Relaxed structures: Cmcm CrB(021) on R-3c Ga2O3(0001)

6 cells of CrB(021) on 4 of Ga2O3(0001), with [100] along [10-10]; the film is strained by +2.7% and −0.9% in the plane and −0.2% along its normal. The learned potential PET-MAD placed the film on the substrate, for up to three pairs of terminations. DFT then relaxed up to 6 Å on each side of the interface, with the rest of the substrate held and the rest of the film rigid, and the same atoms of each slab alone.

The interface (60 B, 60 Cr, 64 Ga and 96 O atoms), relaxed in r2SCAN+rVV10:
280
Lattice="0 8.6351 0 -9.971 0 0 0 0 43.2" pbc="T T F"
Ga -4.986 2.878 7.438
Ga 0 2.878 7.438
Ga -7.479 7.196 7.438
Ga -2.493 7.196 7.438
O -8.417 0.06 7.572
O -3.431 0.06 7.572
O -5.816 1.317 7.573
O -0.831 1.317 7.573
O -8.205 2.94 7.571
O -3.219 2.94 7.571
O -5.924 4.377 7.572
O -0.939 4.377 7.572
O -8.309 5.634 7.573
O -3.324 5.634 7.573
O -5.712 7.258 7.571
O -0.726 7.258 7.571
Ga -7.479 1.438 8.461
Ga -2.494 1.438 8.461
Ga -4.987 5.756 8.461
Ga -0.001 5.756 8.461
Ga -4.986 0 8.815
Ga -0.001 0 8.815
Ga -7.479 4.318 8.815
Ga -2.493 4.318 8.815
O -6.703 0.106 9.811
O -1.718 0.106 9.811
O -9.019 1.434 9.812
O -4.033 1.434 9.812
O -6.713 2.776 9.811
O -1.727 2.776 9.811
O -9.196 4.424 9.811
O -4.21 4.424 9.811
O -6.526 5.751 9.812
O -1.541 5.751 9.812
O -9.206 7.094 9.811
O -4.22 7.094 9.811
Ga -4.986 2.879 10.668
Ga -0.001 2.879 10.668
Ga -7.479 7.196 10.668
Ga -2.494 7.196 10.668
Ga -7.479 1.44 11.231
Ga -2.493 1.44 11.231
Ga -4.986 5.757 11.231
Ga 0 5.757 11.231
O -5.742 1.568 12.062
O -0.756 1.568 12.062
O -8.458 2.878 12.062
O -3.473 2.878 12.062
O -5.742 4.188 12.062
O -0.756 4.188 12.062
O -8.235 5.886 12.062
O -3.249 5.886 12.062
O -5.966 7.196 12.062
O -0.98 7.196 12.062
O -8.235 8.506 12.062
O -3.249 8.506 12.062
Ga -4.986 0 12.886
Ga 0 0 12.886
Ga -7.478 4.318 12.886
Ga -2.493 4.318 12.886
Ga -4.986 2.878 13.474
Ga 0 2.878 13.474
Ga -7.478 7.196 13.474
Ga -2.493 7.196 13.474
O -6.498 0 14.299
O -1.513 0 14.299
O -9.215 1.31 14.299
O -4.229 1.31 14.299
O -6.722 3.008 14.299
O -1.736 3.008 14.299
O -8.991 4.318 14.299
O -4.005 4.318 14.299
O -6.722 5.628 14.299
O -1.736 5.628 14.299
O -9.215 7.325 14.299
O -4.229 7.325 14.299
Ga -7.478 1.439 15.123
Ga -2.493 1.439 15.123
Ga -4.986 5.757 15.123
Ga 0 5.757 15.123
Ga -4.986 0 15.711
Ga 0 0 15.711
Ga -7.478 4.318 15.711
Ga -2.493 4.318 15.711
O -8.235 0.129 16.536
O -3.249 0.129 16.536
O -5.966 1.439 16.536
O -0.98 1.439 16.536
O -8.235 2.749 16.536
O -3.249 2.749 16.536
O -5.742 4.447 16.536
O -0.756 4.447 16.536
O -8.458 5.757 16.536
O -3.473 5.757 16.536
O -5.742 7.067 16.536
O -0.756 7.067 16.536
Ga -4.986 2.878 17.36
Ga 0 2.878 17.36
Ga -7.478 7.196 17.36
Ga -2.493 7.196 17.36
Ga -7.478 1.439 17.948
Ga -2.493 1.439 17.948
Ga -4.986 5.757 17.948
Ga 0 5.757 17.948
O -1.507 2.871 18.742
O -9.206 1.567 18.765
O -4.219 1.563 18.754
O -6.496 2.869 18.757
O -9.189 4.195 18.753
O -4.214 4.185 18.752
O -6.732 5.895 18.776
O -1.752 5.896 18.767
O -8.987 7.205 18.785
O -4.001 7.203 18.785
O -6.734 8.501 18.783
O -1.749 8.51 18.778
Ga -2.484 4.3 19.536
Ga -4.991 0.011 19.565
Ga -0.011 0.006 19.584
Ga -7.455 4.309 19.578
Ga -9.95 2.891 20.165
Ga -4.981 2.874 20.191
Ga -7.471 7.21 20.218
Ga -2.5 7.2 20.208
O -5.686 1.285 20.95
O -5.956 4.335 20.919
O -0.98 4.341 20.875
O -0.717 1.338 20.964
O -8.263 3.034 21.031
O -3.268 2.961 21.012
O -3.336 5.629 21.04
O -5.682 7.277 20.988
O -0.727 7.354 20.972
O -3.435 0.011 21.099
O -8.429 0.054 21.075
O -8.312 5.677 21.061
Ga -0.094 5.76 21.755
Ga -7.361 1.455 21.901
Ga -2.393 1.471 21.93
Ga -5.046 5.682 21.92
Ga -2.557 4.333 22.317
Ga -4.925 8.546 22.349
Ga -9.877 0.212 22.412
Ga -7.554 4.318 22.406
O -6.65 2.814 22.979
O -1.679 2.876 23.023
O -1.491 5.739 23.015
O -6.615 0.105 23.093
O -1.637 0.165 23.106
O -6.532 5.723 23.075
O -9.072 1.645 23.428
O -4.134 4.287 23.409
O -9.146 4.717 23.489
O -4.162 6.999 23.497
O -4.209 1.166 23.603
O -9.136 7.567 23.646
Ga -2.04 7.234 23.906
Ga -7.099 7.198 23.96
Ga -5.669 2.385 24.429
Ga -0.65 3.419 24.421
B -9.03 1.74 24.804
B -4.14 4.151 24.789
B -9.067 5.036 24.917
B -4.251 6.751 24.937
B -4.077 0.82 24.987
B -9.24 7.862 25.043
B -2.501 0.83 25.717
B -7.511 2.152 25.684
B -2.549 3.724 25.662
B -7.513 5.064 25.689
B -2.597 6.585 25.722
B -7.564 7.958 25.786
Cr -6.043 3.694 26.441
Cr -1.046 5.073 26.419
Cr -6.08 6.576 26.393
Cr -1.094 7.97 26.42
Cr -6.034 0.806 26.463
Cr -1.067 2.19 26.469
Cr -3.801 2.288 26.538
Cr -8.802 3.582 26.496
Cr -3.844 5.17 26.542
Cr -8.816 0.719 26.583
Cr -8.834 6.45 26.608
Cr -3.85 8.069 26.593
B -2.42 0.799 27.431
B -7.403 2.211 27.396
B -2.416 3.688 27.384
B -7.397 5.083 27.401
B -2.423 6.554 27.397
B -7.409 7.961 27.447
B -0.693 0.772 27.944
B -5.68 2.236 27.931
B -0.694 3.663 27.923
B -5.677 5.116 27.926
B -0.705 6.538 27.929
B -5.682 7.974 27.942
Cr -4.275 0.797 28.726
Cr -9.254 2.215 28.724
Cr -4.268 3.679 28.716
Cr -9.258 5.092 28.72
Cr -4.268 6.551 28.725
Cr -9.262 7.97 28.733
Cr -7.006 0.79 28.949
Cr -2.03 2.236 28.939
Cr -7.016 3.66 28.938
Cr -2.026 5.103 28.936
Cr -7.007 6.532 28.939
Cr -2.026 7.979 28.936
B -0.62 0.786 29.701
B -5.601 2.231 29.693
B -0.616 3.66 29.69
B -5.6 5.099 29.693
B -0.618 6.535 29.695
B -5.601 7.98 29.7
B -8.886 0.786 30.25
B -3.901 2.226 30.25
B -8.886 3.665 30.25
B -3.901 5.104 30.25
B -8.886 6.543 30.25
B -3.901 7.982 30.25
Cr -2.498 0.79 31.029
Cr -7.484 2.229 31.029
Cr -2.498 3.668 31.029
Cr -7.484 5.107 31.029
Cr -2.498 6.546 31.029
Cr -7.484 7.986 31.029
Cr -5.24 0.78 31.24
Cr -0.254 2.219 31.24
Cr -5.24 3.658 31.24
Cr -0.254 5.097 31.24
Cr -5.24 6.537 31.24
Cr -0.254 7.976 31.24
B -8.822 0.784 32.009
B -3.836 2.223 32.009
B -8.822 3.662 32.009
B -3.836 5.101 32.009
B -8.822 6.541 32.009
B -3.836 7.98 32.009
B -7.089 0.785 32.547
B -2.103 2.225 32.547
B -7.089 3.664 32.547
B -2.103 5.103 32.547
B -7.089 6.542 32.547
B -2.103 7.981 32.547
Cr -0.715 0.785 33.347
Cr -5.701 2.224 33.347
Cr -0.715 3.664 33.347
Cr -5.701 5.103 33.347
Cr -0.715 6.542 33.347
Cr -5.701 7.981 33.347
Cr -3.498 0.785 33.579
Cr -8.483 2.224 33.579
Cr -3.498 3.663 33.579
Cr -8.483 5.102 33.579
Cr -3.498 6.541 33.579
Cr -8.483 7.981 33.579
B -7 0.783 34.3
B -2.014 2.222 34.3
B -7 3.661 34.3
B -2.014 5.101 34.3
B -7 6.54 34.3
B -2.014 7.979 34.3
B -5.364 0.783 35.047
B -0.378 2.223 35.047
B -5.364 3.662 35.047
B -0.378 5.101 35.047
B -5.364 6.54 35.047
B -0.378 7.979 35.047
Cr -8.839 0.784 35.502
Cr -3.854 2.223 35.502
Cr -8.839 3.663 35.502
Cr -3.854 5.102 35.502
Cr -8.839 6.541 35.502
Cr -3.854 7.98 35.502
Cr -1.871 0.781 35.74
Cr -6.856 2.22 35.74
Cr -1.871 3.659 35.74
Cr -6.856 5.098 35.74
Cr -1.871 6.538 35.74
Cr -6.856 7.977 35.74

The strained slab of Cmcm CrB(021) alone (60 B and 60 Cr atoms), relaxed in r2SCAN+rVV10:
120
Lattice="0 8.6351 0 -9.971 0 0 0 0 24" pbc="T T F"
B -4.239 0.773 6.77
B -9.225 2.213 6.77
B -4.239 3.652 6.77
B -9.225 5.091 6.77
B -4.239 6.53 6.77
B -9.225 7.969 6.77
B -2.554 0.773 7.084
B -7.539 2.212 7.084
B -2.554 3.652 7.084
B -7.539 5.091 7.084
B -2.554 6.53 7.084
B -7.539 7.969 7.084
Cr -6.02 0.773 7.825
Cr -1.034 2.213 7.825
Cr -6.02 3.652 7.825
Cr -1.034 5.091 7.825
Cr -6.02 6.53 7.825
Cr -1.034 7.969 7.825
Cr -8.738 0.773 8.098
Cr -3.753 2.212 8.098
Cr -8.738 3.652 8.098
Cr -3.753 5.091 8.098
Cr -8.738 6.53 8.098
Cr -3.753 7.969 8.098
B -2.329 0.773 8.82
B -7.315 2.213 8.82
B -2.329 3.652 8.82
B -7.315 5.091 8.82
B -2.329 6.53 8.82
B -7.315 7.969 8.82
B -0.645 0.773 9.354
B -5.631 2.212 9.354
B -0.645 3.652 9.354
B -5.631 5.091 9.354
B -0.645 6.53 9.354
B -5.631 7.969 9.354
Cr -4.224 0.773 10.188
Cr -9.209 2.212 10.188
Cr -4.224 3.652 10.188
Cr -9.209 5.091 10.188
Cr -4.224 6.53 10.188
Cr -9.209 7.969 10.188
Cr -6.977 0.773 10.369
Cr -1.991 2.213 10.369
Cr -6.977 3.652 10.369
Cr -1.991 5.091 10.369
Cr -6.977 6.53 10.369
Cr -1.991 7.969 10.369
B -0.583 0.772 11.138
B -5.569 2.211 11.138
B -0.583 3.65 11.138
B -5.569 5.09 11.138
B -0.583 6.529 11.138
B -5.569 7.968 11.138
B -8.851 0.774 11.697
B -3.865 2.214 11.697
B -8.851 3.653 11.697
B -3.865 5.092 11.697
B -8.851 6.531 11.697
B -3.865 7.97 11.697
Cr -2.462 0.778 12.476
Cr -7.448 2.217 12.476
Cr -2.462 3.656 12.476
Cr -7.448 5.095 12.476
Cr -2.462 6.535 12.476
Cr -7.448 7.974 12.476
Cr -5.204 0.768 12.688
Cr -0.219 2.207 12.688
Cr -5.204 3.646 12.688
Cr -0.219 5.085 12.688
Cr -5.204 6.525 12.688
Cr -0.219 7.964 12.688
B -8.786 0.772 13.457
B -3.801 2.211 13.457
B -8.786 3.65 13.457
B -3.801 5.09 13.457
B -8.786 6.529 13.457
B -3.801 7.968 13.457
B -7.053 0.774 13.995
B -2.068 2.213 13.995
B -7.053 3.652 13.995
B -2.068 5.091 13.995
B -7.053 6.53 13.995
B -2.068 7.97 13.995
Cr -0.68 0.773 14.795
Cr -5.665 2.212 14.795
Cr -0.68 3.652 14.795
Cr -5.665 5.091 14.795
Cr -0.68 6.53 14.795
Cr -5.665 7.969 14.795
Cr -3.462 0.773 15.026
Cr -8.448 2.212 15.026
Cr -3.462 3.651 15.026
Cr -8.448 5.09 15.026
Cr -3.462 6.529 15.026
Cr -8.448 7.969 15.026
B -6.964 0.771 15.748
B -1.979 2.21 15.748
B -6.964 3.649 15.748
B -1.979 5.089 15.748
B -6.964 6.528 15.748
B -1.979 7.967 15.748
B -5.328 0.772 16.495
B -0.343 2.211 16.495
B -5.328 3.65 16.495
B -0.343 5.089 16.495
B -5.328 6.528 16.495
B -0.343 7.968 16.495
Cr -8.804 0.772 16.95
Cr -3.818 2.211 16.95
Cr -8.804 3.651 16.95
Cr -3.818 5.09 16.95
Cr -8.804 6.529 16.95
Cr -3.818 7.968 16.95
Cr -1.835 0.769 17.187
Cr -6.821 2.208 17.187
Cr -1.835 3.647 17.187
Cr -6.821 5.087 17.187
Cr -1.835 6.526 17.187
Cr -6.821 7.965 17.187

The interface (60 B, 60 Cr, 64 Ga and 96 O atoms), relaxed in r2SCAN+rVV10:
280
Lattice="0 8.6351 0 -9.971 0 0 0 0 43.2" pbc="T T F"
Ga -4.986 2.878 7.444
Ga 0 2.878 7.444
Ga -7.479 7.196 7.444
Ga -2.493 7.196 7.444
O -8.417 0.06 7.579
O -3.431 0.06 7.579
O -5.816 1.317 7.58
O -0.831 1.317 7.58
O -8.205 2.94 7.578
O -3.219 2.94 7.578
O -5.924 4.377 7.579
O -0.939 4.377 7.579
O -8.309 5.634 7.58
O -3.324 5.634 7.58
O -5.712 7.258 7.578
O -0.726 7.258 7.578
Ga -7.479 1.438 8.468
Ga -2.494 1.438 8.468
Ga -4.987 5.756 8.468
Ga -0.001 5.756 8.468
Ga -4.986 0 8.821
Ga -0.001 0 8.821
Ga -7.479 4.318 8.821
Ga -2.493 4.318 8.821
O -6.703 0.106 9.818
O -1.718 0.106 9.818
O -9.019 1.434 9.819
O -4.033 1.434 9.819
O -6.713 2.776 9.818
O -1.727 2.776 9.818
O -9.196 4.424 9.818
O -4.21 4.424 9.818
O -6.526 5.751 9.819
O -1.541 5.751 9.819
O -9.206 7.094 9.818
O -4.22 7.094 9.818
Ga -4.986 2.879 10.675
Ga -0.001 2.879 10.675
Ga -7.479 7.196 10.675
Ga -2.494 7.196 10.675
Ga -7.479 1.44 11.237
Ga -2.493 1.44 11.237
Ga -4.986 5.757 11.237
Ga 0 5.757 11.237
O -5.742 1.568 12.068
O -0.756 1.568 12.068
O -8.458 2.878 12.068
O -3.473 2.878 12.068
O -5.742 4.188 12.068
O -0.756 4.188 12.068
O -8.235 5.886 12.068
O -3.249 5.886 12.068
O -5.966 7.196 12.068
O -0.98 7.196 12.068
O -8.235 8.506 12.068
O -3.249 8.506 12.068
Ga -4.986 0 12.893
Ga 0 0 12.893
Ga -7.478 4.318 12.893
Ga -2.493 4.318 12.893
Ga -4.986 2.878 13.481
Ga 0 2.878 13.481
Ga -7.478 7.196 13.481
Ga -2.493 7.196 13.481
O -6.498 0 14.305
O -1.513 0 14.305
O -9.215 1.31 14.305
O -4.229 1.31 14.305
O -6.722 3.008 14.305
O -1.736 3.008 14.305
O -8.991 4.318 14.305
O -4.005 4.318 14.305
O -6.722 5.628 14.305
O -1.736 5.628 14.305
O -9.215 7.325 14.305
O -4.229 7.325 14.305
Ga -7.478 1.439 15.129
Ga -2.493 1.439 15.129
Ga -4.986 5.757 15.129
Ga 0 5.757 15.129
Ga -4.986 0 15.718
Ga 0 0 15.718
Ga -7.478 4.318 15.718
Ga -2.493 4.318 15.718
O -8.235 0.129 16.542
O -3.249 0.129 16.542
O -5.966 1.439 16.542
O -0.98 1.439 16.542
O -8.235 2.749 16.542
O -3.249 2.749 16.542
O -5.742 4.447 16.542
O -0.756 4.447 16.542
O -8.458 5.757 16.542
O -3.473 5.757 16.542
O -5.742 7.067 16.542
O -0.756 7.067 16.542
Ga -4.986 2.878 17.366
Ga 0 2.878 17.366
Ga -7.478 7.196 17.366
Ga -2.493 7.196 17.366
Ga -7.478 1.439 17.955
Ga -2.493 1.439 17.955
Ga -4.986 5.757 17.955
Ga 0 5.757 17.955
O -9.221 1.558 18.763
O -4.229 1.569 18.783
O -6.493 2.875 18.766
O -1.514 2.887 18.769
O -9.206 4.18 18.774
O -4.225 4.195 18.762
O -6.727 5.871 18.771
O -1.738 5.897 18.769
O -8.989 7.186 18.775
O -4.008 7.216 18.777
O -6.724 8.5 18.77
O -1.733 8.514 18.779
Ga -9.965 -0.001 19.577
Ga -5.003 0 19.602
Ga -7.468 4.299 19.577
Ga -2.491 4.334 19.563
Ga -4.974 2.882 20.182
Ga 0 2.878 20.183
Ga -7.481 7.156 20.178
Ga -2.502 7.246 20.19
O -3.434 0.079 21.049
O -5.761 1.32 20.998
O -0.765 1.363 21.038
O -8.228 2.902 20.997
O -3.244 3.058 21.003
O -5.935 4.297 21.022
O -0.948 4.347 21.001
O -8.253 5.583 21.027
O -3.292 5.703 21
O -5.757 7.288 21.002
O -0.76 7.306 21.005
O -8.449 8.602 20.997
Ga -7.485 1.344 21.982
Ga -2.486 1.558 21.984
Ga -9.954 5.683 22.011
Ga -5.011 5.814 21.957
Ga -7.522 4.182 22.313
Ga -2.49 4.441 22.315
Ga -0.003 8.531 22.314
Ga -4.954 0.174 22.388
O -6.645 0.021 23.183
O -1.544 5.824 23.183
O -9.219 6.984 23.231
O -1.61 0.326 23.267
O -9.026 1.179 23.306
O -4.064 1.635 23.263
O -6.794 2.68 23.261
O -1.83 2.986 23.289
O -9.141 4.199 23.297
O -4.117 4.657 23.285
O -6.513 5.479 23.258
O -4.274 7.341 23.297
Ga -7.394 7.046 23.657
Ga -2.448 7.355 23.658
Ga -0.128 2.619 23.802
Ga -5.114 3.17 23.803
Cr -8.792 0.803 25.348
Cr -3.767 2.023 25.364
Cr -8.774 3.768 25.377
Cr -3.826 4.998 25.357
Cr -9.004 6.567 25.408
Cr -4.026 7.828 25.416
Cr -1.762 0.645 25.53
Cr -6.739 5.138 25.541
Cr -6.775 2.225 25.574
Cr -1.794 3.551 25.589
Cr -1.726 6.337 25.697
Cr -6.721 8.081 25.703
B -0.299 2.165 26.074
B -5.288 3.615 26.073
B -5.281 0.792 26.161
B -0.306 4.987 26.183
B -5.35 6.477 26.223
B -0.356 7.944 26.201
B -3.618 0.675 26.82
B -8.613 2.214 26.791
B -3.632 3.572 26.788
B -8.604 5.107 26.827
B -3.648 6.449 26.822
B -8.637 7.968 26.811
Cr -2.155 2.151 27.547
Cr -7.139 3.634 27.545
Cr -7.161 0.752 27.582
Cr -2.176 5.033 27.582
Cr -7.171 6.51 27.567
Cr -2.182 7.909 27.562
Cr -9.933 0.757 27.756
Cr -4.94 2.17 27.757
Cr -9.924 3.61 27.764
Cr -4.947 5.026 27.76
Cr -9.928 6.495 27.802
Cr -4.943 7.927 27.804
B -3.543 0.727 28.579
B -8.528 2.188 28.565
B -3.544 3.593 28.564
B -8.53 5.056 28.584
B -3.554 6.475 28.585
B -8.54 7.944 28.58
B -1.799 0.727 29.122
B -6.787 2.188 29.123
B -1.803 3.595 29.124
B -6.785 5.056 29.123
B -1.809 6.483 29.128
B -6.796 7.936 29.128
Cr -5.379 0.737 29.905
Cr -0.388 2.172 29.911
Cr -5.373 3.613 29.911
Cr -0.394 5.049 29.906
Cr -5.376 6.489 29.907
Cr -0.39 7.931 29.907
Cr -8.129 0.731 30.108
Cr -3.143 2.17 30.108
Cr -8.129 3.61 30.108
Cr -3.143 5.049 30.108
Cr -8.129 6.488 30.108
Cr -3.143 7.927 30.108
B -1.738 0.734 30.886
B -6.724 2.173 30.886
B -1.738 3.613 30.886
B -6.724 5.052 30.886
B -1.738 6.491 30.886
B -6.724 7.93 30.886
B -0.029 0.736 31.434
B -5.015 2.175 31.434
B -0.029 3.615 31.434
B -5.015 5.054 31.434
B -0.029 6.493 31.434
B -5.015 7.932 31.434
Cr -3.617 0.735 32.2
Cr -8.602 2.175 32.2
Cr -3.617 3.614 32.2
Cr -8.602 5.053 32.2
Cr -3.617 6.492 32.2
Cr -8.602 7.931 32.2
Cr -6.357 0.735 32.397
Cr -1.371 2.174 32.397
Cr -6.357 3.614 32.397
Cr -1.371 5.053 32.397
Cr -6.357 6.492 32.397
Cr -1.371 7.931 32.397
B -9.946 0.734 33.221
B -4.96 2.173 33.221
B -9.946 3.612 33.221
B -4.96 5.051 33.221
B -9.946 6.491 33.221
B -4.96 7.93 33.221
B -8.256 0.734 33.735
B -3.271 2.173 33.735
B -8.256 3.612 33.735
B -3.271 5.052 33.735
B -8.256 6.491 33.735
B -3.271 7.93 33.735
Cr -1.846 0.732 34.474
Cr -6.832 2.172 34.474
Cr -1.846 3.611 34.474
Cr -6.832 5.05 34.474
Cr -1.846 6.489 34.474
Cr -6.832 7.928 34.474
Cr -4.572 0.733 34.75
Cr -9.558 2.172 34.75
Cr -4.572 3.611 34.75
Cr -9.558 5.05 34.75
Cr -4.572 6.489 34.75
Cr -9.558 7.928 34.75
B -8.056 0.734 35.461
B -3.071 2.173 35.461
B -8.056 3.612 35.461
B -3.071 5.051 35.461
B -8.056 6.49 35.461
B -3.071 7.93 35.461
B -6.342 0.732 35.773
B -1.357 2.171 35.773
B -6.342 3.61 35.773
B -1.357 5.049 35.773
B -6.342 6.488 35.773
B -1.357 7.927 35.773

The strained slab of Cmcm CrB(021) alone (60 B and 60 Cr atoms), relaxed in r2SCAN+rVV10:
120
Lattice="0 8.6351 0 -9.971 0 0 0 0 24" pbc="T T F"
Cr -8.803 0.737 6.812
Cr -3.818 2.176 6.812
Cr -8.803 3.616 6.812
Cr -3.818 5.055 6.812
Cr -8.803 6.494 6.812
Cr -3.818 7.933 6.812
Cr -1.866 0.737 7.025
Cr -6.852 2.176 7.025
Cr -1.866 3.616 7.025
Cr -6.852 5.055 7.025
Cr -1.866 6.494 7.025
Cr -6.852 7.933 7.025
B -5.332 0.737 7.492
B -0.347 2.176 7.492
B -5.332 3.616 7.492
B -0.347 5.055 7.492
B -5.332 6.494 7.492
B -0.347 7.933 7.492
B -3.68 0.737 8.245
B -8.666 2.176 8.245
B -3.68 3.616 8.245
B -8.666 5.055 8.245
B -3.68 6.494 8.245
B -8.666 7.933 8.245
Cr -7.177 0.737 8.976
Cr -2.191 2.176 8.976
Cr -7.177 3.615 8.976
Cr -2.191 5.055 8.976
Cr -7.177 6.494 8.976
Cr -2.191 7.933 8.976
Cr -9.959 0.737 9.187
Cr -4.973 2.177 9.187
Cr -9.959 3.616 9.187
Cr -4.973 5.055 9.187
Cr -9.959 6.494 9.187
Cr -4.973 7.933 9.187
B -3.575 0.737 9.994
B -8.561 2.176 9.994
B -3.575 3.615 9.994
B -8.561 5.054 9.994
B -3.575 6.494 9.994
B -8.561 7.933 9.994
B -1.835 0.737 10.54
B -6.821 2.176 10.54
B -1.835 3.616 10.54
B -6.821 5.055 10.54
B -1.835 6.494 10.54
B -6.821 7.933 10.54
Cr -5.407 0.739 11.309
Cr -0.421 2.178 11.309
Cr -5.407 3.617 11.309
Cr -0.421 5.056 11.309
Cr -5.407 6.495 11.309
Cr -0.421 7.934 11.309
Cr -8.152 0.736 11.523
Cr -3.167 2.175 11.523
Cr -8.152 3.614 11.523
Cr -3.167 5.053 11.523
Cr -8.152 6.492 11.523
Cr -3.167 7.932 11.523
B -1.762 0.739 12.301
B -6.747 2.178 12.301
B -1.762 3.617 12.301
B -6.747 5.056 12.301
B -1.762 6.495 12.301
B -6.747 7.935 12.301
B -0.053 0.741 12.849
B -5.038 2.18 12.849
B -0.053 3.619 12.849
B -5.038 5.058 12.849
B -0.053 6.497 12.849
B -5.038 7.937 12.849
Cr -3.641 0.74 13.615
Cr -8.626 2.179 13.615
Cr -3.641 3.618 13.615
Cr -8.626 5.057 13.615
Cr -3.641 6.497 13.615
Cr -8.626 7.936 13.615
Cr -6.38 0.74 13.812
Cr -1.395 2.179 13.812
Cr -6.38 3.618 13.812
Cr -1.395 5.057 13.812
Cr -6.38 6.496 13.812
Cr -1.395 7.936 13.812
B -9.969 0.739 14.636
B -4.984 2.178 14.636
B -9.969 3.617 14.636
B -4.984 5.056 14.636
B -9.969 6.495 14.636
B -4.984 7.934 14.636
B -8.28 0.739 15.15
B -3.294 2.178 15.15
B -8.28 3.617 15.15
B -3.294 5.056 15.15
B -8.28 6.495 15.15
B -3.294 7.934 15.15
Cr -1.87 0.737 15.888
Cr -6.855 2.176 15.888
Cr -1.87 3.615 15.888
Cr -6.855 5.055 15.888
Cr -1.87 6.494 15.888
Cr -6.855 7.933 15.888
Cr -4.596 0.737 16.165
Cr -9.581 2.176 16.165
Cr -4.596 3.615 16.165
Cr -9.581 5.055 16.165
Cr -4.596 6.494 16.165
Cr -9.581 7.933 16.165
B -8.08 0.738 16.876
B -3.094 2.177 16.876
B -8.08 3.616 16.876
B -3.094 5.056 16.876
B -8.08 6.495 16.876
B -3.094 7.934 16.876
B -6.366 0.736 17.188
B -1.38 2.175 17.188
B -6.366 3.614 17.188
B -1.38 5.053 17.188
B -6.366 6.493 17.188
B -1.38 7.932 17.188
